Relaxed crystal structures

Fe3PaO8 (Cm), relaxed in r2SCAN+U:
{"group": "Cm", "cell": {"a": 11.86, "b": 3.819, "c": 6.224, "beta": 94.4}, "sites": [["Fe", "2a", 0, 0, 0], ["Fe", "2a", 0.1194, 0, 0.5684], ["Fe", "2a", 0.3047, 0, 0.9581], ["Pa", "2a", 0.8372, 0, 0.4399], ["O", "2a", 0.0065, 0, 0.3041], ["O", "2a", 0.1521, 0, 0.9031], ["O", "2a", 0.2954, 0, 0.2609], ["O", "2a", 0.3054, 0, 0.6518], ["O", "2a", 0.4662, 0, 0.9923], ["O", "2a", 0.6632, 0, 0.5081], ["O", "2a", 0.8258, 0, 0.0001], ["O", "2a", 0.9745, 0, 0.689]]}

Fe3PaO8 (Cmmm), relaxed in r2SCAN+U:
{"group": "Cmmm", "cell": {"a": 6.654, "b": 6.719, "c": 6.176}, "sites": [["Fe", "2a", 0, 0, 0], ["Fe", "4l", 0, 0.5, 0.2318], ["Pa", "2d", 0, 0, 0.5], ["O", "4i", 0, 0.3118, 0], ["O", "4j", 0, 0.3217, 0.5], ["O", "8o", 0.192, 0, 0.2197]]}
